Relaxed point defects in Co3CuSb12 (R-3)

Each is one defect in a periodic cell, named by the atoms that it adds and removes. Nearby atoms may have rearranged, and its site needn't be the most stable one. Unless it was free, the lattice is the bulk crystal's, which may come from another functional.

One Cu vacancy (Co12Cu3Sb48), relaxed in r2SCAN:
63
Lattice="6.4886 -3.7462 -10.4962 0 7.4924 -10.4962 0 0 31.4885" pbc="T T T"
Sb 5.483 0.677 -14.059
Sb 3.303 3.1 -12.212
Sb 5.301 1.823 -10.552
Sb 2.155 5.087 -9.558
Sb 5.426 -1.836 -7.863
Sb 4.23 3.815 -7.817
Co 3.244 1.873 -6.56
Sb 5.45 0.654 -6.173
Sb 2.259 -0.069 -5.303
Sb 1.063 5.582 -5.257
Sb 3.28 3.12 -4.341
Co 6.488 0.005 -3.934
Sb 4.333 -1.341 -3.562
Sb 5.287 1.826 -2.682
Sb 1.188 1.924 -2.568
Sb 2.153 5.057 -1.715
Co 3.244 -1.873 -1.312
Co 0 3.746 -1.312
Sb 3.185 0.646 -0.909
Sb 5.417 -1.756 -0.056
Sb 4.225 3.826 0.058
Sb 1.006 3.069 0.938
Co 3.248 1.877 1.31
Sb 5.427 0.655 1.717
Sb 2.186 -0.035 2.633
Sb 1.07 5.502 2.679
Sb 3.291 3.099 3.549
Sb 4.329 -1.301 4.323
Sb 5.3 1.825 5.193
Sb 1.123 1.876 5.239
Sb 2.147 5.027 6.155
Co 3.25 -1.875 6.562
Sb 3.161 0.664 6.934
Sb 5.426 -1.746 7.814
Sb 4.229 3.813 7.928
Sb 1.033 3.082 8.781
Co 3.244 1.873 9.184
Sb 5.456 0.664 9.588
Sb 2.26 -0.067 10.441
Sb 1.062 5.492 10.554
Sb 3.328 3.083 11.435
Cu 0 0 11.804
Co 3.239 5.621 11.806
Sb 4.342 -1.281 12.213
Sb 5.366 1.871 13.129
Sb 1.189 1.922 13.175
Sb 2.159 5.047 14.045
Co 3.244 -1.873 14.432
Co 0 3.746 14.432
Sb 3.197 0.647 14.819
Sb 5.419 -1.756 15.689
Sb 4.303 3.781 15.735
Sb 1.062 3.092 16.652
Co 3.24 1.869 17.058
Sb 2.263 -0.08 18.31
Sb 1.072 5.502 18.424
Cu 0 0 19.68
Sb 4.336 -1.311 20.084
Sb 1.201 1.92 21.05
Co 0.001 3.741 22.302
Sb 3.208 0.626 22.709
Sb 1.038 3.093 24.542
Cu 0 0 27.557
